Relaxed structures from a DFT study of these cases:
- tetrakis(dimethylamido)molybdenum adsorbed on a full inhibitor layer of aniline (bound by aniline → C6H6N* + ½ H2; 2.6 per nm²) on bare Mo(110)
- the reaction [C6H5N]H* + Mo(NMe2)4 → [C6H5N]Mo(NMe2)3* + HNMe2 (Mo(NMe2)4 = tetrakis(dimethylamido)molybdenum) at a full inhibitor layer of aniline (bound by aniline → C6H6N* + ½ H2; 2.6 per nm²) on bare Mo(110)
- the reaction Mo(NMe2)4 → C8H23MoN4* + H* (by C-H scission; Mo(NMe2)4 = tetrakis(dimethylamido)molybdenum) at a full inhibitor layer of aniline (bound by aniline → C6H6N* + ½ H2; 2.6 per nm²) on bare Mo(110)
- the reaction Mo(NMe2)4 → Mo(NMe2)3* + NMe2* (Mo(NMe2)4 = tetrakis(dimethylamido)molybdenum) at a full inhibitor layer of aniline (bound by aniline → C6H6N* + ½ H2; 2.6 per nm²) on bare Mo(110)
- tetrakis(dimethylamido)molybdenum adsorbed on a full inhibitor layer of aniline (bound by aniline → C6H6N* + ½ H2; 2.6 per nm²), less one molecule per cell, on bare Mo(110)
- the reaction [C6H5N]H* + Mo(NMe2)4 → [C6H5N]Mo(NMe2)3* + HNMe2 (Mo(NMe2)4 = tetrakis(dimethylamido)molybdenum) at a full inhibitor layer of aniline (bound by aniline → C6H6N* + ½ H2; 2.6 per nm²), less one molecule per cell, on bare Mo(110)
- the reaction Mo(NMe2)4 → C8H23MoN4* + H* (by C-H scission; Mo(NMe2)4 = tetrakis(dimethylamido)molybdenum) at a full inhibitor layer of aniline (bound by aniline → C6H6N* + ½ H2; 2.6 per nm²), less one molecule per cell, on bare Mo(110)
- the reaction Mo(NMe2)4 → Mo(NMe2)3* + NMe2* (Mo(NMe2)4 = tetrakis(dimethylamido)molybdenum) at a full inhibitor layer of aniline (bound by aniline → C6H6N* + ½ H2; 2.6 per nm²), less one molecule per cell, on bare Mo(110)

They can include metastable forms and reference structures, such as a clean host or a free molecule. Learned potentials proposed many of the starting structures, and made any amorphous part.

A slab (C32H48Mo89N8), relaxed in r2SCAN+rVV10 with the first 44 atoms held:
177
Lattice="12.9631 0 0 -6.1003 11.8623 0 0 0 30" pbc="T T F"
Mo 6.482 0 6
Mo 9.15 0.539 6
Mo 11.819 1.078 6
Mo 1.525 1.618 6
Mo 4.194 2.157 6
Mo 6.863 2.696 6
Mo 9.532 3.235 6
Mo -0.762 3.774 6
Mo 1.906 4.314 6
Mo 4.575 4.853 6
Mo 7.244 5.392 6
Mo -3.05 5.931 6
Mo -0.381 6.47 6
Mo 2.288 7.01 6
Mo 4.957 7.549 6
Mo 7.625 8.088 6
Mo -2.669 8.627 6
Mo 0 9.166 6
Mo 2.669 9.706 6
Mo 5.338 10.245 6
Mo -4.957 10.784 6
Mo -2.288 11.323 6
Mo 0 0 8.223
Mo 2.669 0.539 8.223
Mo 5.338 1.078 8.223
Mo 8.007 1.618 8.223
Mo 10.676 2.157 8.223
Mo 0.381 2.696 8.223
Mo 3.05 3.235 8.223
Mo 5.719 3.774 8.223
Mo 8.388 4.314 8.223
Mo -1.906 4.853 8.223
Mo 0.763 5.392 8.223
Mo 3.431 5.931 8.223
Mo 6.1 6.47 8.223
Mo 8.769 7.01 8.223
Mo -1.525 7.549 8.223
Mo 1.144 8.088 8.223
Mo 3.813 8.627 8.223
Mo 6.482 9.166 8.223
Mo -3.813 9.706 8.223
Mo -1.144 10.245 8.223
Mo 1.525 10.784 8.223
Mo 4.194 11.323 8.223
Mo 11.821 1.063 10.438
Mo 1.516 1.598 10.378
Mo 6.865 2.681 10.441
Mo 9.535 3.233 10.438
Mo 4.587 4.856 10.432
Mo 2.29 6.994 10.439
Mo 4.946 7.529 10.378
Mo -2.665 8.612 10.437
Mo 0.005 9.165 10.438
Mo -4.945 10.788 10.429
Mo 6.474 0.043 10.463
Mo 9.172 0.538 10.515
Mo 4.187 2.156 10.478
Mo -0.791 3.8 10.457
Mo 1.916 4.31 10.472
Mo 7.231 5.408 10.456
Mo -3.057 5.974 10.462
Mo -0.358 6.47 10.517
Mo 7.617 8.087 10.474
Mo 2.64 9.73 10.457
Mo 5.346 10.24 10.472
Mo -2.298 11.34 10.457
Mo 0.496 2.657 12.541
Mo 8.461 4.294 12.534
Mo 3.928 8.588 12.545
Mo -1.068 10.224 12.531
Mo 2.711 0.548 12.609
Mo 3.029 3.253 12.575
Mo 5.64 3.763 12.637
Mo -1.856 4.832 12.608
Mo 3.436 5.92 12.644
Mo 6.139 6.48 12.608
Mo 6.46 9.183 12.573
Mo -3.891 9.698 12.626
Mo 1.574 10.763 12.605
Mo -6.096 11.853 12.64
Mo 7.983 1.694 12.743
Mo 10.755 2.136 12.705
Mo -1.551 7.626 12.741
Mo 1.224 8.067 12.709
Mo 5.331 1.028 12.8
Mo 0.702 5.443 12.76
Mo 8.765 6.96 12.784
Mo 4.138 11.372 12.756
N 7.363 5.884 14.33
N -2.177 11.814 14.346
N -0.717 4.614 14.405
N 2.726 10.536 14.395
C 7.082 4.465 14.485
C -2.457 10.392 14.479
C -0.648 3.187 14.557
C 2.791 9.109 14.565
C 0.777 1.154 14.722
C 0.675 2.609 14.705
C 8.173 3.519 14.684
C 4.209 7.074 14.734
C 4.111 8.528 14.715
C -1.372 9.439 14.683
C 11.276 0.933 14.788
C 6.565 1.63 14.849
C 11.143 2.378 14.842
C 5.478 2.601 14.82
C 5.749 4.016 14.806
C 1.745 6.859 14.778
C -2.982 7.551 14.831
C 1.613 8.305 14.847
C -4.07 8.526 14.78
C -3.795 9.944 14.784
C 12.594 0.313 14.865
C 7.925 2.114 14.935
C 3.061 6.236 14.868
C -1.625 8.036 14.933
H 9.098 3.954 15.05
H -0.439 9.866 15.036
H 1.731 0.766 15.065
H 5.163 6.685 15.079
H 1.448 3.205 15.188
H 5.038 4.696 15.249
H 0.934 6.292 15.226
H 7.447 6.345 15.238
H 7.933 8.25 15.211
H 4.885 9.123 15.198
H -4.498 10.619 15.247
H 3.938 0.411 15.261
H 10.474 0.364 15.252
H 6.371 0.669 15.318
H 4.52 2.32 15.251
H -0.948 5.117 15.268
H -3.174 6.602 15.325
H 2.513 11.049 15.251
H 10.337 2.817 15.411
H 3.142 5.299 15.41
H 0.814 8.738 15.434
H 6.58 11.24 15.408
H 8.631 1.564 15.549
H -0.937 7.477 15.559
H -0.21 3.705 17.045
H 7.723 3.848 17.233
H 6.699 6.131 17.163
H -3.462 8.618 17.2
H 1.007 5.731 17.428
H 11.068 3.585 17.511
H -1.977 9.539 17.459
N -1.068 5.514 17.718
C -0.948 4.065 17.773
H 7.642 7.501 17.797
H 0.16 7.207 17.916
N 8.568 5.631 18.006
C 7.377 6.457 17.967
C -2.822 9.048 17.965
C 8.217 4.221 18.139
C 0.206 6.127 18.067
H 9.111 3.606 18.292
H -3.381 9.826 18.504
H -0.629 3.702 18.765
Mo -2.674 6.133 18.764
H 6.801 6.39 18.904
N -2.365 8.017 18.879
H 7.544 4.054 18.992
H 0.506 5.932 19.113
H -0.617 9.06 19.452
C -1.496 8.583 19.906
H 10.838 3.813 20.529
H -2.025 9.354 20.483
H -1.154 7.808 20.591
N -2.883 5.764 20.665
H -3.819 7.585 21.138
C 10.352 4.469 21.256
H 9.433 3.977 21.609
C 9.363 6.621 21.598
H 8.414 6.167 21.915
H -1.94 4.561 22.122
H -3.007 6.797 22.507

A slab (C32H48Mo89N8), relaxed in r2SCAN+rVV10 with the first 44 atoms held:
177
Lattice="12.9631 0 0 -6.1003 11.8623 0 0 0 30" pbc="T T F"
Mo 6.482 0 6
Mo 9.15 0.539 6
Mo 11.819 1.078 6
Mo 1.525 1.618 6
Mo 4.194 2.157 6
Mo 6.863 2.696 6
Mo 9.532 3.235 6
Mo -0.762 3.774 6
Mo 1.906 4.314 6
Mo 4.575 4.853 6
Mo 7.244 5.392 6
Mo -3.05 5.931 6
Mo -0.381 6.47 6
Mo 2.288 7.01 6
Mo 4.957 7.549 6
Mo 7.625 8.088 6
Mo -2.669 8.627 6
Mo 0 9.166 6
Mo 2.669 9.706 6
Mo 5.338 10.245 6
Mo -4.957 10.784 6
Mo -2.288 11.323 6
Mo 0 0 8.223
Mo 2.669 0.539 8.223
Mo 5.338 1.078 8.223
Mo 8.007 1.618 8.223
Mo 10.676 2.157 8.223
Mo 0.381 2.696 8.223
Mo 3.05 3.235 8.223
Mo 5.719 3.774 8.223
Mo 8.388 4.314 8.223
Mo -1.906 4.853 8.223
Mo 0.763 5.392 8.223
Mo 3.431 5.931 8.223
Mo 6.1 6.47 8.223
Mo 8.769 7.01 8.223
Mo -1.525 7.549 8.223
Mo 1.144 8.088 8.223
Mo 3.813 8.627 8.223
Mo 6.482 9.166 8.223
Mo -3.813 9.706 8.223
Mo -1.144 10.245 8.223
Mo 1.525 10.784 8.223
Mo 4.194 11.323 8.223
Mo 11.821 1.064 10.44
Mo 1.516 1.598 10.378
Mo 6.866 2.681 10.44
Mo 9.536 3.232 10.439
Mo 4.587 4.855 10.431
Mo 2.29 6.996 10.439
Mo 4.947 7.53 10.379
Mo -2.665 8.613 10.437
Mo 0.005 9.164 10.439
Mo -4.944 10.788 10.43
Mo 6.475 0.043 10.464
Mo 9.173 0.538 10.517
Mo 4.187 2.156 10.476
Mo -0.791 3.799 10.457
Mo 1.916 4.309 10.472
Mo 7.232 5.408 10.456
Mo -3.058 5.974 10.461
Mo -0.358 6.47 10.515
Mo 7.617 8.087 10.474
Mo 2.641 9.73 10.458
Mo 5.347 10.24 10.473
Mo -2.298 11.34 10.456
Mo 0.497 2.656 12.544
Mo 8.462 4.294 12.534
Mo 3.928 8.587 12.547
Mo -1.069 10.225 12.534
Mo 2.711 0.549 12.608
Mo 3.03 3.252 12.574
Mo 5.641 3.764 12.633
Mo -1.858 4.832 12.601
Mo 3.436 5.92 12.642
Mo 6.14 6.481 12.606
Mo 6.461 9.184 12.574
Mo -3.891 9.698 12.627
Mo 1.575 10.762 12.606
Mo -6.095 11.852 12.642
Mo 7.984 1.696 12.745
Mo 10.755 2.136 12.713
Mo -1.549 7.626 12.739
Mo 1.223 8.066 12.713
Mo 5.332 1.03 12.797
Mo 0.709 5.442 12.753
Mo 8.764 6.961 12.784
Mo 4.139 11.375 12.759
N 7.362 5.883 14.332
N -2.176 11.816 14.343
N -0.695 4.609 14.383
N 2.731 10.539 14.396
C 7.08 4.463 14.477
C -2.457 10.396 14.483
C -0.632 3.184 14.563
C 2.796 9.112 14.566
C 0.783 1.146 14.724
C 0.688 2.602 14.712
C 8.169 3.517 14.689
C 4.213 7.076 14.721
C 4.117 8.531 14.714
C -1.371 9.445 14.688
C 11.28 0.938 14.798
C 6.56 1.629 14.847
C 5.474 2.601 14.814
C 5.745 4.016 14.797
C 1.748 6.865 14.798
C -2.982 7.558 14.824
C -4.069 8.532 14.791
C -3.794 9.948 14.788
C 12.595 0.311 14.867
C 7.919 2.114 14.941
C 11.153 2.384 14.852
C 3.064 6.239 14.866
C -1.621 8.04 14.928
C 1.619 8.31 14.854
H -0.441 9.871 15.049
H 1.734 0.753 15.069
H 9.096 3.947 15.051
H 5.166 6.682 15.061
H 4.517 2.323 15.246
H 1.463 3.194 15.196
H -0.9 5.131 15.233
H 7.427 6.343 15.245
H 7.938 8.254 15.226
H 4.891 9.122 15.201
H -4.498 10.624 15.249
H 3.949 0.416 15.256
H 10.478 0.373 15.266
H 6.365 0.67 15.317
H 5.041 4.696 15.252
H 0.945 6.299 15.265
H -3.184 6.602 15.297
H 2.516 11.052 15.251
H 10.355 2.826 15.433
H 3.149 5.305 15.413
H 0.821 8.75 15.437
H 6.579 11.239 15.413
H 8.624 1.564 15.555
H -0.926 7.489 15.554
H 7.136 4.968 17.013
H -2.467 5.414 16.985
H 6.54 7.388 17.016
H -3.209 8.76 17.227
H -0.739 5.64 17.365
H -1.503 4.059 17.603
C -1.671 5.143 17.683
H -1.64 9.429 17.707
C 7.5 5.104 18.039
C 6.93 7.443 18.044
C -2.689 9.303 18.016
H -3.133 10.307 18.088
H 8.308 4.387 18.202
H 7.315 8.451 18.206
N 7.981 6.462 18.256
H 6.667 4.852 18.713
H 6.07 7.281 18.712
N -2.047 5.517 19.035
N -2.804 8.594 19.278
Mo -3.466 6.782 19.428
H -0.047 5.646 19.739
H -0.838 4.085 20.005
C -1.007 5.171 19.989
H -0.984 9.341 20.074
C -2.048 9.248 20.333
H -2.429 10.263 20.512
H -1.297 5.486 20.992
N 8.896 6.519 21.25
H 9.296 4.461 21.264
H -2.129 8.683 21.264
H 8.243 8.497 21.502
C 8.786 5.21 21.872
H 7.738 4.902 21.996
C 8.177 7.532 22.007
H 7.116 7.275 22.13
H 9.246 5.212 22.87
H 8.605 7.643 23.014

A slab (C24H24Mo88N4), relaxed in r2SCAN+rVV10 with the first 44 atoms held:
140
Lattice="12.9631 0 0 -6.1003 11.8623 0 0 0 22.5" pbc="T T F"
Mo 6.482 0 6
Mo 9.15 0.539 6
Mo 11.819 1.078 6
Mo 1.525 1.618 6
Mo 4.194 2.157 6
Mo 6.863 2.696 6
Mo 9.532 3.235 6
Mo -0.762 3.774 6
Mo 1.906 4.314 6
Mo 4.575 4.853 6
Mo 7.244 5.392 6
Mo -3.05 5.931 6
Mo -0.381 6.47 6
Mo 2.288 7.01 6
Mo 4.957 7.549 6
Mo 7.625 8.088 6
Mo -2.669 8.627 6
Mo 0 9.166 6
Mo 2.669 9.706 6
Mo 5.338 10.245 6
Mo -4.957 10.784 6
Mo -2.288 11.323 6
Mo 0 0 8.223
Mo 2.669 0.539 8.223
Mo 5.338 1.078 8.223
Mo 8.007 1.618 8.223
Mo 10.676 2.157 8.223
Mo 0.381 2.696 8.223
Mo 3.05 3.235 8.223
Mo 5.719 3.774 8.223
Mo 8.388 4.314 8.223
Mo -1.906 4.853 8.223
Mo 0.763 5.392 8.223
Mo 3.431 5.931 8.223
Mo 6.1 6.47 8.223
Mo 8.769 7.01 8.223
Mo -1.525 7.549 8.223
Mo 1.144 8.088 8.223
Mo 3.813 8.627 8.223
Mo 6.482 9.166 8.223
Mo -3.813 9.706 8.223
Mo -1.144 10.245 8.223
Mo 1.525 10.784 8.223
Mo 4.194 11.323 8.223
Mo 6.471 0.014 10.449
Mo 11.824 1.061 10.447
Mo 1.525 1.59 10.382
Mo 9.538 3.226 10.415
Mo 1.902 4.305 10.444
Mo 4.578 4.869 10.435
Mo 2.28 7.006 10.449
Mo 4.946 7.559 10.408
Mo -2.677 8.609 10.45
Mo 0.008 9.157 10.438
Mo -4.935 10.789 10.437
Mo 9.176 0.52 10.484
Mo 4.203 2.154 10.481
Mo 6.87 2.68 10.453
Mo -0.8 3.802 10.453
Mo 7.23 5.409 10.474
Mo 9.888 5.954 10.501
Mo -0.396 6.454 10.466
Mo 7.618 8.087 10.495
Mo 2.678 9.735 10.459
Mo 5.36 10.246 10.484
Mo -2.288 11.34 10.467
Mo 0.499 2.673 12.5
Mo 3.4 5.912 12.527
Mo 1.151 8.036 12.523
Mo -1.069 10.244 12.537
Mo 2.727 0.557 12.627
Mo 7.962 1.657 12.603
Mo 3.025 3.285 12.579
Mo 5.659 3.811 12.648
Mo 8.469 4.25 12.636
Mo -1.86 4.824 12.621
Mo 6.097 6.482 12.622
Mo 3.856 8.607 12.612
Mo 6.422 9.189 12.572
Mo 1.583 10.722 12.639
Mo 0.01 0.002 12.664
Mo 10.746 2.148 12.687
Mo 0.74 5.443 12.709
Mo -1.548 7.611 12.726
Mo -3.872 9.709 12.66
Mo 4.135 11.392 12.73
Mo 5.37 1.062 12.792
Mo 8.707 7.027 12.842
H 2.818 8.211 14.334
N -2.057 11.826 14.341
N -0.543 4.711 14.366
N 7.176 6.205 14.427
C -2.324 10.401 14.497
N 2.714 10.953 14.5
C -0.479 3.296 14.573
C 7.031 4.783 14.575
C 0.863 1.211 14.705
C 8.115 2.555 14.742
C 0.812 2.67 14.676
C -1.248 9.429 14.717
C 11.358 1.095 14.832
C 6.803 1.897 14.755
C 11.282 2.535 14.834
C 5.62 2.744 14.817
C 8.229 4.011 14.809
C 5.742 4.177 14.829
C -3.98 8.576 14.838
C -3.673 9.983 14.814
C 12.648 0.422 14.877
C -2.914 7.582 14.862
C -1.548 8.037 14.944
H 1.806 0.793 15.045
H 2.514 11.825 14.982
H 1.645 3.249 15.075
C 3.477 8.708 15.109
H -0.284 9.791 15.067
H 4.928 4.779 15.21
H -0.74 5.251 15.207
H 4.082 0.426 15.254
H 10.553 0.567 15.32
H 6.757 0.964 15.315
H 8.888 2.007 15.271
H 4.718 2.346 15.271
H -3.13 6.625 15.326
H 6.924 6.726 15.266
H 8.039 8.328 15.309
H -4.343 10.673 15.307
H 10.48 3.045 15.353
H 9.015 4.472 15.399
C 3.272 10.065 15.421
H 6.603 11.339 15.409
H -0.824 7.446 15.494
H 4.219 6.808 15.732
C 4.125 7.855 16.001
C 3.708 10.509 16.683
H 3.526 11.539 16.976
C 4.617 8.328 17.207
C 4.38 9.661 17.548
H 5.13 7.666 17.895
H 4.712 10.04 18.508

A slab (C32H48Mo89N8), relaxed in r2SCAN+rVV10 with the first 44 atoms held:
177
Lattice="12.9631 0 0 -6.1003 11.8623 0 0 0 30" pbc="T T F"
Mo 6.482 0 6
Mo 9.15 0.539 6
Mo 11.819 1.078 6
Mo 1.525 1.618 6
Mo 4.194 2.157 6
Mo 6.863 2.696 6
Mo 9.532 3.235 6
Mo -0.762 3.774 6
Mo 1.906 4.314 6
Mo 4.575 4.853 6
Mo 7.244 5.392 6
Mo -3.05 5.931 6
Mo -0.381 6.47 6
Mo 2.288 7.01 6
Mo 4.957 7.549 6
Mo 7.625 8.088 6
Mo -2.669 8.627 6
Mo 0 9.166 6
Mo 2.669 9.706 6
Mo 5.338 10.245 6
Mo -4.957 10.784 6
Mo -2.288 11.323 6
Mo 0 0 8.223
Mo 2.669 0.539 8.223
Mo 5.338 1.078 8.223
Mo 8.007 1.618 8.223
Mo 10.676 2.157 8.223
Mo 0.381 2.696 8.223
Mo 3.05 3.235 8.223
Mo 5.719 3.774 8.223
Mo 8.388 4.314 8.223
Mo -1.906 4.853 8.223
Mo 0.763 5.392 8.223
Mo 3.431 5.931 8.223
Mo 6.1 6.47 8.223
Mo 8.769 7.01 8.223
Mo -1.525 7.549 8.223
Mo 1.144 8.088 8.223
Mo 3.813 8.627 8.223
Mo 6.482 9.166 8.223
Mo -3.813 9.706 8.223
Mo -1.144 10.245 8.223
Mo 1.525 10.784 8.223
Mo 4.194 11.323 8.223
Mo 11.824 1.059 10.433
Mo 1.519 1.592 10.375
Mo 6.859 2.688 10.432
Mo 9.537 3.236 10.433
Mo 4.572 4.875 10.446
Mo 7.228 5.41 10.44
Mo 4.944 7.556 10.38
Mo -2.666 8.61 10.437
Mo 0.011 9.153 10.448
Mo -4.935 10.784 10.431
Mo 6.483 0.032 10.471
Mo 9.159 0.54 10.518
Mo 4.189 2.137 10.462
Mo -0.784 3.801 10.47
Mo 1.902 4.293 10.469
Mo -3.054 5.969 10.452
Mo -0.378 6.455 10.493
Mo 2.282 7.006 10.494
Mo 7.625 8.08 10.463
Mo 2.664 9.727 10.473
Mo 5.349 10.235 10.476
Mo -2.29 11.332 10.461
Mo 0.477 2.635 12.543
Mo 8.466 4.31 12.511
Mo -1.072 10.239 12.548
Mo 0.044 0.004 12.622
Mo 2.725 0.541 12.637
Mo 3.028 3.206 12.565
Mo 5.647 3.781 12.619
Mo -1.859 4.831 12.621
Mo 3.461 5.947 12.567
Mo 6.111 6.471 12.608
Mo 1.181 8.04 12.628
Mo 6.475 9.146 12.564
Mo -3.878 9.688 12.627
Mo 1.562 10.701 12.643
Mo 7.979 1.716 12.724
Mo 10.749 2.141 12.708
Mo -1.574 7.594 12.704
Mo 3.864 8.579 12.682
Mo 4.109 11.434 12.741
Mo 5.346 1.039 12.768
Mo 8.721 6.971 12.783
Mo 0.722 5.467 12.893
H 5.023 9.909 13.483
H 2.433 4.699 13.616
N -2.1 11.743 14.332
N -0.721 4.591 14.41
N 7.275 5.954 14.355
C 7.026 4.533 14.494
C -2.387 10.322 14.491
N 2.698 10.918 14.454
C -0.659 3.165 14.566
C 0.65 2.569 14.72
C 8.126 3.598 14.666
H 2.582 6.765 14.738
C -1.32 9.329 14.684
C 11.258 0.928 14.791
C 0.757 1.123 14.761
C 6.549 1.683 14.83
C 11.128 2.371 14.849
C 5.45 2.642 14.808
C 5.703 4.057 14.804
C 1.489 6.705 14.809
C -3.015 7.517 14.808
H 1.18 7.786 14.833
C -4.069 8.522 14.803
C -3.739 9.921 14.799
C 12.572 0.294 14.857
C 7.904 2.188 14.918
C -1.644 7.941 14.897
C 3.779 8.782 14.879
H 9.064 4.032 14.998
H -0.352 9.672 15.036
H 2.451 11.764 14.957
H 1.711 0.736 15.108
H 4.118 0.334 15.242
H 4.488 2.341 15.214
H 1.435 3.162 15.168
H 4.96 4.742 15.19
H -3.242 6.544 15.221
H 7.93 8.276 15.241
H 10.478 0.372 15.294
H 6.372 0.726 15.313
H -0.783 5.096 15.294
H 7.215 6.44 15.251
H -4.414 10.624 15.265
H 10.317 2.814 15.409
H -0.938 7.326 15.439
C 3.241 9.991 15.369
H 6.534 11.191 15.352
H 4.935 7.074 15.463
H 8.597 1.688 15.59
H 2.543 4.554 15.633
C 4.474 7.998 15.808
N 1.262 6.164 16.149
C 2.311 5.197 16.489
H 10.157 4.661 16.599
C 3.365 10.353 16.717
H 3.237 5.717 16.765
C 4.636 8.364 17.146
H 2.93 11.289 17.064
H 1.165 9.104 17.213
H -0.246 10.171 17.174
H 2.009 4.56 17.325
H -2.859 6.294 17.292
H -0.961 3.115 17.352
C -2.605 5.255 17.502
C 4.069 9.547 17.605
Mo 0.166 6.494 17.746
H 5.205 7.73 17.819
C 0.264 9.394 17.76
N -1.223 5.148 17.925
H -2.48 9.193 17.934
N -0.603 8.247 17.962
C -0.881 3.764 18.235
H 9.684 4.883 18.287
H 0.14 3.703 18.618
H 2.894 7.129 18.586
C -1.846 8.605 18.614
H 4.178 9.849 18.641
H 0.572 9.846 18.714
H -2.396 7.711 18.908
H -1.557 3.363 19.003
N 1.185 6.195 19.369
C 2.514 6.749 19.535
H -1.669 9.212 19.513
H 3.215 5.986 19.903
H 2.521 7.579 20.257
H -0.403 5.399 20.484
C 0.592 5.814 20.638
H 1.211 5.058 21.141
H 0.509 6.673 21.321

A slab (C32H48Mo89N8), relaxed in r2SCAN+rVV10 with the first 44 atoms held:
177
Lattice="12.9631 0 0 -6.1003 11.8623 0 0 0 30" pbc="T T F"
Mo 6.482 0 6
Mo 9.15 0.539 6
Mo 11.819 1.078 6
Mo 1.525 1.618 6
Mo 4.194 2.157 6
Mo 6.863 2.696 6
Mo 9.532 3.235 6
Mo -0.762 3.774 6
Mo 1.906 4.314 6
Mo 4.575 4.853 6
Mo 7.244 5.392 6
Mo -3.05 5.931 6
Mo -0.381 6.47 6
Mo 2.288 7.01 6
Mo 4.957 7.549 6
Mo 7.625 8.088 6
Mo -2.669 8.627 6
Mo 0 9.166 6
Mo 2.669 9.706 6
Mo 5.338 10.245 6
Mo -4.957 10.784 6
Mo -2.288 11.323 6
Mo 0 0 8.223
Mo 2.669 0.539 8.223
Mo 5.338 1.078 8.223
Mo 8.007 1.618 8.223
Mo 10.676 2.157 8.223
Mo 0.381 2.696 8.223
Mo 3.05 3.235 8.223
Mo 5.719 3.774 8.223
Mo 8.388 4.314 8.223
Mo -1.906 4.853 8.223
Mo 0.763 5.392 8.223
Mo 3.431 5.931 8.223
Mo 6.1 6.47 8.223
Mo 8.769 7.01 8.223
Mo -1.525 7.549 8.223
Mo 1.144 8.088 8.223
Mo 3.813 8.627 8.223
Mo 6.482 9.166 8.223
Mo -3.813 9.706 8.223
Mo -1.144 10.245 8.223
Mo 1.525 10.784 8.223
Mo 4.194 11.323 8.223
Mo 11.827 1.064 10.436
Mo 1.519 1.59 10.366
Mo 9.537 3.234 10.417
Mo 4.582 4.872 10.429
Mo 4.934 7.547 10.418
Mo -2.675 8.611 10.443
Mo 0.013 9.155 10.447
Mo -4.931 10.79 10.437
Mo 6.477 0.016 10.468
Mo 9.173 0.522 10.497
Mo 4.201 2.146 10.477
Mo 6.862 2.685 10.453
Mo -0.793 3.808 10.456
Mo 1.911 4.312 10.453
Mo 7.223 5.413 10.47
Mo 9.891 5.962 10.476
Mo -0.392 6.456 10.477
Mo 2.274 7.01 10.459
Mo 7.609 8.089 10.488
Mo 2.67 9.734 10.461
Mo 5.367 10.252 10.472
Mo -2.289 11.337 10.468
Mo 0.502 2.666 12.512
Mo 3.024 3.209 12.531
Mo -1.071 10.238 12.547
Mo 0.025 0.005 12.642
Mo 2.733 0.552 12.646
Mo 7.969 1.663 12.623
Mo 8.466 4.282 12.579
Mo -1.871 4.838 12.622
Mo 3.358 5.973 12.619
Mo 6.114 6.498 12.628
Mo 1.184 8.049 12.566
Mo 3.91 8.66 12.565
Mo 6.449 9.197 12.58
Mo -3.872 9.702 12.647
Mo 10.75 2.161 12.683
Mo 5.681 3.796 12.679
Mo -1.559 7.601 12.708
Mo 1.61 10.694 12.67
Mo 4.138 11.414 12.725
Mo 5.37 1.042 12.787
Mo 0.746 5.412 12.792
Mo 8.722 7.008 12.817
H 4.029 4.461 13.523
N -2.065 11.796 14.348
N -0.647 4.647 14.37
N 7.282 6.106 14.399
H 3.295 8.381 14.418
H 2.989 6.545 14.491
C -2.344 10.371 14.498
N 2.693 10.981 14.549
C -0.568 3.228 14.553
C 7.146 4.682 14.579
C 1.844 6.405 14.586
C 0.818 1.163 14.717
C 0.731 2.618 14.685
H 1.49 7.474 14.687
C -1.275 9.388 14.697
C 11.321 1.008 14.768
C 6.826 1.81 14.802
C 8.146 2.416 14.811
C 11.215 2.448 14.816
C 5.673 2.693 14.848
C 8.313 3.868 14.776
C -2.956 7.557 14.833
C -4.015 8.56 14.82
C -3.696 9.964 14.809
C 12.618 0.348 14.856
C 5.862 4.113 14.864
C -1.584 7.992 14.907
H -0.307 9.738 15.045
H 2.411 11.847 14.995
H 1.766 0.769 15.073
H 1.529 3.2 15.122
C 3.913 8.966 15.138
H 5.096 4.764 15.247
H -0.686 5.169 15.244
H 4.094 0.391 15.263
H 10.519 0.48 15.252
H 6.73 0.856 15.316
H 4.748 2.33 15.285
H 9.163 4.334 15.259
H -3.18 6.594 15.276
H 7.183 6.618 15.276
H 7.996 8.32 15.28
H -4.369 10.658 15.291
H 8.897 1.861 15.361
H 10.41 2.921 15.354
H 3.017 4.252 15.374
H 6.57 11.271 15.398
H -0.876 7.404 15.481
C 3.426 10.244 15.467
H 5.071 7.272 15.722
N 1.754 5.857 15.945
C 4.748 8.268 16.009
C 2.809 4.899 16.236
H 3.745 5.416 16.489
H 10.552 4.469 16.749
C 3.779 10.767 16.726
H 0.814 9.849 16.829
H 3.384 11.733 17.028
H 2.542 4.262 17.086
H 2.052 8.634 17.149
H -2.275 6.181 17.201
C 5.147 8.832 17.214
H -0.614 2.916 17.385
C -2.088 5.162 17.538
C 1.135 9.081 17.547
Mo 0.754 6.253 17.595
H -1.61 9.252 17.61
C 4.636 10.08 17.574
N 0.117 8.062 17.732
N -0.688 4.985 17.867
H 5.813 8.297 17.881
C -0.413 3.597 18.223
H 3.545 6.747 18.307
C -1.096 8.589 18.321
H 10.241 4.965 18.415
H 0.632 3.483 18.52
H 1.384 9.587 18.49
H 4.903 10.521 18.528
H -1.776 7.779 18.583
H -1.043 3.282 19.067
N 1.811 5.965 19.197
H -0.882 9.171 19.228
C 3.181 6.433 19.287
H 3.846 5.64 19.658
H 3.276 7.291 19.969
H 0.226 5.325 20.412
C 1.253 5.678 20.508
H 1.841 4.903 21.018
H 1.255 6.567 21.155
